Relaxed structures: R-3m CuAlO2(01-12) on Pbam PbZrO3(001)

4 cells of CuAlO2(01-12) on 1 of PbZrO3(001), with [2-1-10] along [100]; the film is strained by +3.7% and +0.4% in the plane and −1.1% along its normal. The learned potential PET-MAD placed the film on the substrate, for up to three pairs of terminations. DFT then relaxed up to 6 Å on each side of the interface, with the rest of the substrate held and the rest of the film rigid, and the same atoms of each slab alone.

The strained slab of R-3m CuAlO2(01-12) alone (32 Al, 32 Cu and 64 O atoms), relaxed in r2SCAN+rVV10:
128
Lattice="5.8805 0 0 0 11.8044 0 0 0 30.72" pbc="T T F"
O 1.475 4.423 6.742
O 4.416 4.423 6.742
O 1.475 10.325 6.742
O 4.416 10.325 6.742
Cu 1.476 2.632 7.234
Cu 4.416 2.632 7.234
Cu 1.476 8.534 7.234
Cu 4.416 8.534 7.234
Al 0.005 5.376 7.287
Al 2.946 5.376 7.286
Al 0.005 11.278 7.286
Al 2.946 11.278 7.286
O 1.476 0.793 7.62
O 4.416 0.793 7.62
O 1.476 6.695 7.619
O 4.415 6.695 7.619
O 0.006 5.16 9.1
O 2.946 5.16 9.099
O 0.005 11.062 9.099
O 2.946 11.063 9.099
Al 1.475 0.43 9.521
Al 4.416 0.43 9.521
Al 1.476 6.332 9.521
Al 4.416 6.332 9.521
Cu 0.006 3.362 9.569
Cu 2.946 3.362 9.569
Cu 0.005 9.264 9.569
Cu 2.946 9.265 9.568
O 0.005 1.569 10.017
O 2.946 1.568 10.017
O 0.006 7.47 10.017
O 2.946 7.471 10.017
O 1.475 5.886 11.359
O 4.416 5.886 11.359
O 1.476 11.789 11.359
O 4.416 11.789 11.359
Al 0.005 1.133 11.86
Al 2.946 1.133 11.86
Cu 1.476 4.083 11.859
Cu 4.416 4.083 11.859
Al 0.005 7.035 11.86
Al 2.946 7.035 11.86
Cu 1.476 9.986 11.859
Cu 4.416 9.986 11.859
O 1.477 2.289 12.372
O 4.418 2.289 12.372
O 1.477 8.191 12.372
O 4.418 8.191 12.372
O 0.005 0.662 13.681
O 2.945 0.662 13.681
O 0.005 6.564 13.681
O 2.945 6.564 13.681
Al 1.476 1.818 14.193
Al 4.416 1.818 14.193
Cu 0.006 4.769 14.192
Cu 2.946 4.769 14.192
Al 1.476 7.72 14.193
Al 4.416 7.72 14.193
Cu 0.006 10.671 14.192
Cu 2.946 10.671 14.192
O 0.007 2.974 14.705
O 2.947 2.974 14.705
O 0.007 8.877 14.705
O 2.947 8.877 14.705
O 1.475 1.348 16.014
O 4.415 1.348 16.014
O 1.475 7.25 16.014
O 4.415 7.25 16.014
Al 0.005 2.504 16.526
Al 2.946 2.504 16.526
Cu 1.476 5.455 16.525
Cu 4.416 5.455 16.525
Al 0.005 8.406 16.526
Al 2.946 8.406 16.526
Cu 1.476 11.357 16.525
Cu 4.416 11.357 16.525
O 1.477 3.66 17.038
O 4.418 3.66 17.038
O 1.477 9.562 17.038
O 4.418 9.562 17.038
O 0.005 2.033 18.347
O 2.945 2.033 18.347
O 0.005 7.936 18.347
O 2.945 7.936 18.347
Cu 0.006 0.238 18.858
Cu 2.946 0.238 18.858
Al 1.476 3.189 18.858
Al 4.416 3.189 18.858
Cu 0.006 6.14 18.858
Cu 2.946 6.14 18.858
Al 1.476 9.091 18.858
Al 4.416 9.091 18.858
O 0.006 4.338 19.356
O 2.947 4.338 19.356
O 0.006 10.24 19.356
O 2.947 10.24 19.356
O 1.474 2.756 20.701
O 4.415 2.756 20.701
O 1.474 8.658 20.701
O 4.415 8.658 20.701
Cu 1.476 0.966 21.159
Cu 4.417 0.966 21.159
Al 0.004 3.899 21.198
Al 2.944 3.899 21.198
Cu 1.476 6.868 21.159
Cu 4.417 6.868 21.159
Al 0.004 9.801 21.198
Al 2.944 9.801 21.198
O 1.475 5.069 21.62
O 4.415 5.069 21.62
O 1.475 10.971 21.62
O 4.415 10.971 21.62
O 0.004 3.536 23.102
O 2.944 3.536 23.102
O 0.004 9.438 23.102
O 2.944 9.438 23.102
Al 1.475 4.852 23.443
Al 4.415 4.852 23.443
Al 1.475 10.754 23.443
Al 4.415 10.754 23.443
Cu 0.005 1.702 23.509
Cu 2.946 1.702 23.509
Cu 0.005 7.604 23.509
Cu 2.946 7.604 23.509
O 0.006 5.808 23.984
O 2.946 5.808 23.984
O 0.006 11.71 23.984
O 2.946 11.71 23.984

The interface (32 Al, 32 Cu, 136 O, 24 Pb and 24 Zr atoms), relaxed in r2SCAN+rVV10:
248
Lattice="5.8805 0 0 0 11.8044 0 0 0 56" pbc="T T F"
Pb 1.123 1.361 7.141
Pb 4.069 4.543 7.149
Pb 1.805 7.257 7.157
Pb 4.75 10.448 7.156
O 4.814 0.945 7.28
O 1.878 4.953 7.28
O 3.997 6.843 7.282
O 1.06 10.867 7.281
O 0.334 2.697 8.961
O 3.272 3.201 8.96
O 2.614 8.608 8.961
O 5.556 9.095 8.956
Zr 4.384 1.483 9.246
Zr 1.443 4.419 9.247
Zr 4.435 7.383 9.246
Zr 1.496 10.324 9.246
O 5.875 5.896 9.314
O 2.944 11.802 9.317
O 2.935 5.903 9.784
O 5.878 11.8 9.786
Pb 1.174 1.439 11.321
O 4.551 1.85 11.309
O 1.608 4.05 11.309
Pb 4.113 4.468 11.322
Pb 1.763 7.347 11.323
O 4.275 7.749 11.308
O 1.337 9.956 11.309
Pb 4.701 10.369 11.323
O 0 0 12.973
O 2.94 5.902 12.973
O 2.94 0 13.18
O 0 5.902 13.18
Zr 4.36 1.469 13.361
Zr 1.42 4.433 13.361
Zr 4.46 7.371 13.361
Zr 1.52 10.335 13.361
O 0.182 2.816 13.626
O 3.122 3.086 13.626
O 2.759 8.718 13.626
O 5.699 8.989 13.626
O 4.705 1.11 15.412
Pb 1.231 1.52 15.412
Pb 4.172 4.382 15.412
O 1.764 4.792 15.412
O 4.116 7.013 15.412
Pb 1.709 7.422 15.412
Pb 4.649 10.284 15.412
O 1.176 10.694 15.412
O 0.182 2.816 17.198
O 3.122 3.086 17.198
O 2.759 8.718 17.198
O 5.699 8.989 17.198
Zr 4.36 1.469 17.463
Zr 1.42 4.433 17.463
Zr 4.46 7.371 17.463
Zr 1.52 10.335 17.463
O 2.94 0 17.643
O 0 5.902 17.643
O 0 0 17.851
O 2.94 5.902 17.851
Pb 1.189 1.45 19.508
O 4.562 1.858 19.508
O 1.622 4.045 19.508
Pb 4.129 4.452 19.508
Pb 1.752 7.352 19.508
O 4.259 7.76 19.508
O 1.319 9.947 19.508
Pb 4.692 10.354 19.508
O 0 0 21.166
O 2.94 5.902 21.166
O 2.94 0 21.373
O 0 5.902 21.373
Zr 4.36 1.469 21.553
Zr 1.42 4.433 21.553
Zr 4.46 7.371 21.553
Zr 1.52 10.335 21.553
O 0.182 2.816 21.819
O 3.122 3.086 21.819
O 2.759 8.718 21.819
O 5.699 8.989 21.819
O 4.705 1.11 23.605
Pb 1.231 1.52 23.605
Pb 4.172 4.382 23.605
O 1.764 4.792 23.605
O 4.116 7.013 23.605
Pb 1.709 7.422 23.605
Pb 4.649 10.284 23.605
O 1.176 10.694 23.605
O 0.144 2.858 25.325
O 3.082 3.054 25.347
O 2.797 8.761 25.324
O 5.739 8.955 25.347
Zr 4.384 1.487 25.651
Zr 1.45 4.403 25.654
Zr 4.438 7.389 25.651
Zr 1.491 10.305 25.654
O 5.872 5.889 25.907
O 2.949 11.792 25.908
O 0.01 0.004 26.068
O 2.93 5.907 26.068
Pb 1.336 1.297 27.732
O 4.515 1.968 27.668
O 1.505 4.007 27.732
Pb 4.348 4.532 27.722
Pb 1.607 7.199 27.732
O 4.306 7.869 27.668
O 1.437 9.909 27.732
Pb 4.474 10.434 27.722
O 5.87 0.003 29.278
O 0.007 5.897 29.259
O 2.953 5.905 29.278
O 2.935 11.8 29.259
Zr 4.361 1.429 29.624
Zr 4.462 7.331 29.624
Zr 1.451 4.36 29.69
Zr 1.491 10.262 29.69
O 2.959 3.004 30.169
O 5.874 2.995 30.17
O 2.949 8.897 30.17
O 5.864 8.905 30.169
O 4.417 1.379 31.715
O 4.406 7.28 31.715
O 1.482 1.422 31.778
O 1.461 7.326 31.778
Al 0.035 2.533 32.034
Al 2.918 2.544 32.046
Al 0.025 8.446 32.046
Al 2.909 8.435 32.034
Cu 4.409 5.516 32.229
Cu 4.414 11.419 32.229
Cu 1.469 5.613 32.275
Cu 1.474 11.514 32.275
O 4.415 3.711 32.534
O 1.474 3.786 32.486
O 4.409 9.614 32.534
O 1.469 9.687 32.486
O 0.01 2.212 33.929
O 2.939 2.211 33.933
O 0.004 8.114 33.933
O 2.933 8.114 33.929
Cu 0.002 0.421 34.443
Cu 2.943 0.42 34.444
Al 1.473 3.339 34.394
Al 4.415 3.337 34.383
Cu 0 6.322 34.444
Cu 2.941 6.323 34.443
Al 1.47 9.241 34.394
Al 4.409 9.239 34.383
O 0.006 4.515 34.885
O 2.939 4.517 34.886
O 0.004 10.419 34.886
O 2.937 10.418 34.885
O 1.472 2.92 36.229
O 4.413 2.921 36.224
O 1.471 8.822 36.229
O 4.411 8.823 36.224
Cu 1.472 1.121 36.721
Cu 4.412 1.121 36.721
Al 0.002 4.073 36.722
Al 2.942 4.073 36.722
Cu 1.472 7.023 36.721
Cu 4.412 7.023 36.721
Al 0.002 9.975 36.722
Al 2.942 9.975 36.722
O 1.473 5.229 37.234
O 4.413 5.229 37.234
O 1.473 11.131 37.234
O 4.413 11.131 37.234
O 0.001 3.602 38.543
O 2.941 3.602 38.543
O 0.001 9.504 38.543
O 2.941 9.504 38.543
Cu 0.002 1.807 39.054
Cu 2.942 1.807 39.054
Al 1.472 4.758 39.054
Al 4.412 4.758 39.054
Cu 0.002 7.709 39.054
Cu 2.942 7.709 39.054
Al 1.472 10.66 39.054
Al 4.412 10.66 39.054
O 0.003 0.012 39.567
O 2.943 0.012 39.567
O 0.003 5.914 39.567
O 2.943 5.914 39.567
O 1.471 4.288 40.876
O 4.411 4.288 40.876
O 1.471 10.19 40.876
O 4.411 10.19 40.876
Cu 1.472 2.492 41.386
Cu 4.412 2.492 41.386
Al 0.002 5.444 41.387
Al 2.942 5.444 41.387
Cu 1.472 8.394 41.386
Cu 4.412 8.394 41.386
Al 0.002 11.346 41.387
Al 2.942 11.346 41.387
O 1.473 0.698 41.9
O 4.413 0.698 41.9
O 1.473 6.6 41.9
O 4.413 6.6 41.9
O 0.001 4.973 43.209
O 2.941 4.973 43.209
O 0.001 10.875 43.209
O 2.941 10.875 43.209
Al 1.472 0.227 43.72
Al 4.412 0.227 43.72
Cu 0.002 3.178 43.719
Cu 2.942 3.178 43.719
Al 1.472 6.129 43.72
Al 4.412 6.129 43.72
Cu 0.002 9.08 43.719
Cu 2.942 9.08 43.719
O 0.002 1.375 44.218
O 2.943 1.375 44.218
O 0.002 7.277 44.218
O 2.943 7.277 44.218
O 1.47 5.696 45.562
O 4.411 5.696 45.562
O 1.47 11.598 45.562
O 4.411 11.598 45.562
Cu 1.472 3.906 46.02
Cu 4.413 3.906 46.02
Cu 1.472 9.808 46.02
Cu 4.413 9.808 46.02
Al 0 0.937 46.06
Al 2.94 0.937 46.06
Al 0 6.839 46.06
Al 2.94 6.839 46.06
O 1.471 2.107 46.481
O 4.411 2.107 46.481
O 1.471 8.009 46.481
O 4.411 8.009 46.481
O 0 0.574 47.964
O 2.94 0.574 47.964
O 0 6.476 47.964
O 2.94 6.476 47.964
Al 1.471 1.89 48.304
Al 4.411 1.89 48.304
Al 1.471 7.792 48.304
Al 4.411 7.792 48.304
Cu 0.001 4.641 48.371
Cu 2.942 4.641 48.371
Cu 0.001 10.544 48.371
Cu 2.942 10.544 48.371
O 0.002 2.846 48.846
O 2.942 2.846 48.846
O 0.002 8.748 48.846
O 2.942 8.748 48.846

The interface (32 Al, 32 Cu, 136 O, 24 Pb and 24 Zr atoms), relaxed in r2SCAN+rVV10:
248
Lattice="5.8805 0 0 0 11.8044 0 0 0 56" pbc="T T F"
O 0.055 2.835 7.137
O 2.994 3.064 7.139
O 2.888 8.742 7.135
O 5.832 8.959 7.125
O 2.938 0.002 7.412
Zr 4.312 1.585 7.439
Zr 1.372 4.317 7.441
O 5.872 5.895 7.417
Zr 4.505 7.492 7.439
Zr 1.564 10.216 7.442
O 2.937 5.903 7.722
O 0.001 11.802 7.722
Pb 1.255 1.322 9.237
Pb 4.201 4.589 9.234
Pb 1.68 7.224 9.246
Pb 4.617 10.495 9.253
O 4.401 1.775 9.379
O 1.453 4.12 9.38
O 4.426 7.681 9.38
O 1.484 10.019 9.381
O 0.002 0 10.976
O 2.937 5.905 10.973
O 5.878 5.901 11.315
O 2.945 11.802 11.312
Zr 4.368 1.481 11.456
Zr 1.427 4.426 11.454
Zr 4.452 7.381 11.454
Zr 1.513 10.328 11.455
O 0.182 2.816 11.712
O 3.122 3.086 11.712
O 2.759 8.718 11.712
O 5.699 8.989 11.712
O 4.705 1.11 13.498
Pb 1.231 1.52 13.498
Pb 4.172 4.382 13.498
O 1.764 4.792 13.498
O 4.116 7.013 13.498
Pb 1.709 7.422 13.498
Pb 4.649 10.284 13.498
O 1.176 10.694 13.498
O 0.182 2.816 15.284
O 3.122 3.086 15.284
O 2.759 8.718 15.284
O 5.699 8.989 15.284
Zr 4.36 1.469 15.549
Zr 1.42 4.433 15.549
Zr 4.46 7.371 15.549
Zr 1.52 10.335 15.549
O 2.94 0 15.73
O 0 5.902 15.73
O 0 0 15.937
O 2.94 5.902 15.937
Pb 1.189 1.45 17.594
O 4.562 1.858 17.594
O 1.622 4.045 17.594
Pb 4.129 4.452 17.594
Pb 1.752 7.352 17.594
O 4.259 7.76 17.594
O 1.319 9.947 17.594
Pb 4.692 10.354 17.594
O 0 0 19.252
O 2.94 5.902 19.252
O 2.94 0 19.459
O 0 5.902 19.459
Zr 4.36 1.469 19.64
Zr 1.42 4.433 19.64
Zr 4.46 7.371 19.64
Zr 1.52 10.335 19.64
O 0.182 2.816 19.905
O 3.122 3.086 19.905
O 2.759 8.718 19.905
O 5.699 8.989 19.905
O 4.705 1.11 21.691
Pb 1.231 1.52 21.691
Pb 4.172 4.382 21.691
O 1.764 4.792 21.691
O 4.116 7.013 21.691
Pb 1.709 7.422 21.691
Pb 4.649 10.284 21.691
O 1.176 10.694 21.691
O 0.182 2.816 23.477
O 3.122 3.086 23.477
O 2.759 8.718 23.477
O 5.699 8.989 23.477
Zr 4.36 1.469 23.742
Zr 1.42 4.433 23.742
Zr 4.46 7.371 23.742
Zr 1.52 10.335 23.742
O 2.94 0 23.923
O 0 5.902 23.923
O 0 0 24.13
O 2.94 5.902 24.13
Pb 4.728 10.4 25.723
Pb 1.168 1.583 25.802
O 4.609 1.808 25.789
O 1.579 4.051 25.8
Pb 4.094 4.467 25.798
Pb 1.79 7.377 25.756
O 4.216 7.715 25.777
O 1.352 9.996 25.806
O 2.817 5.94 27.465
O 5.74 11.622 27.569
O 2.854 0.118 27.736
O 5.691 5.723 27.736
Zr 4.483 7.432 27.843
Zr 4.352 1.537 27.875
Zr 1.397 4.443 27.918
Zr 1.573 10.344 27.86
O 0.287 2.721 27.972
O 3.205 3.231 28.007
O 2.872 8.816 28.052
O 5.844 8.898 28.081
Pb 4.751 10.542 29.538
Pb 4.189 4.649 29.604
O 4.016 6.921 29.746
O 4.812 1.079 29.775
Pb 1.781 7.408 29.846
Pb 1.212 1.441 29.882
O 1.697 4.727 30.025
O 1.235 10.669 30.035
O 0.096 3.034 31.687
O 3.071 3.043 31.706
O 2.845 8.934 31.657
O 5.753 8.947 31.681
Al 1.574 4.19 31.909
Al 1.369 10.101 31.901
Cu 3.07 1.261 32.19
Cu 5.763 7.167 32.178
Cu 5.79 1.288 32.32
Al 4.517 3.985 32.297
Cu 3.022 7.191 32.32
Al 4.306 9.892 32.273
O 0.011 5.337 32.531
O 2.932 11.232 32.522
O 3.04 5.34 32.561
O 5.779 11.241 32.556
O 1.518 3.812 33.918
O 1.425 9.713 33.907
O 4.352 9.665 34.05
O 4.47 3.768 34.068
Cu 1.49 2.017 34.417
Al 0.071 4.945 34.422
Al 2.951 4.934 34.422
Cu 1.452 7.921 34.415
Al 2.873 10.843 34.417
Al 5.87 10.833 34.416
Cu 4.42 1.973 34.523
Cu 4.402 7.875 34.516
O 1.451 0.214 34.914
O 4.388 0.176 34.922
O 1.492 6.121 34.918
O 4.435 6.082 34.925
O 0.028 4.512 36.265
O 2.943 4.511 36.263
O 2.915 10.412 36.261
O 5.879 10.412 36.259
Cu 0.002 2.71 36.756
Cu 2.942 2.71 36.756
Al 1.472 5.661 36.757
Al 4.412 5.661 36.757
Cu 0.002 8.612 36.756
Cu 2.942 8.612 36.756
Al 1.472 11.563 36.757
Al 4.412 11.563 36.757
O 0.003 0.915 37.27
O 2.943 0.915 37.27
O 0.003 6.817 37.27
O 2.943 6.817 37.27
O 1.471 5.191 38.579
O 4.411 5.191 38.579
O 1.471 11.093 38.579
O 4.411 11.093 38.579
Al 0.001 0.445 39.09
Al 2.942 0.445 39.09
Cu 1.472 3.395 39.089
Cu 4.412 3.395 39.089
Al 0.001 6.347 39.09
Al 2.942 6.347 39.09
Cu 1.472 9.297 39.089
Cu 4.412 9.297 39.089
O 1.473 1.601 39.602
O 4.413 1.601 39.602
O 1.473 7.503 39.602
O 4.413 7.503 39.602
O 0.001 5.876 40.911
O 2.941 5.876 40.911
O 0.001 11.778 40.911
O 2.941 11.778 40.911
Al 1.472 1.13 41.423
Al 4.412 1.13 41.423
Cu 0.002 4.081 41.422
Cu 2.942 4.081 41.422
Al 1.472 7.032 41.423
Al 4.412 7.032 41.423
Cu 0.002 9.983 41.422
Cu 2.942 9.983 41.422
O 0.003 2.286 41.935
O 2.943 2.286 41.935
O 0.003 8.188 41.935
O 2.943 8.188 41.935
O 1.471 0.66 43.244
O 4.411 0.66 43.244
O 1.471 6.562 43.244
O 4.411 6.562 43.244
Al 0.001 1.816 43.756
Al 2.942 1.816 43.756
Cu 1.472 4.766 43.755
Cu 4.412 4.766 43.755
Al 0.001 7.718 43.756
Al 2.942 7.718 43.756
Cu 1.472 10.668 43.755
Cu 4.412 10.668 43.755
O 1.472 2.964 44.253
O 4.413 2.964 44.253
O 1.472 8.866 44.253
O 4.413 8.866 44.253
O 0 1.383 45.598
O 2.941 1.383 45.598
O 0 7.285 45.598
O 2.941 7.285 45.598
Al 1.47 2.525 46.095
Al 4.41 2.525 46.095
Cu 0.002 5.494 46.056
Cu 2.943 5.494 46.056
Al 1.47 8.428 46.095
Al 4.41 8.428 46.095
Cu 0.002 11.396 46.056
Cu 2.943 11.396 46.056
O 0.001 3.695 46.517
O 2.941 3.695 46.517
O 0.001 9.598 46.517
O 2.941 9.598 46.517
O 1.47 2.162 48
O 4.41 2.162 48
O 1.47 8.065 48
O 4.41 8.065 48
Al 0.001 3.478 48.34
Al 2.941 3.478 48.34
Al 0.001 9.381 48.34
Al 2.941 9.381 48.34
Cu 1.471 0.328 48.407
Cu 4.412 0.328 48.407
Cu 1.471 6.23 48.407
Cu 4.412 6.23 48.407
O 1.472 4.434 48.881
O 4.412 4.434 48.881
O 1.472 10.336 48.881
O 4.412 10.336 48.881
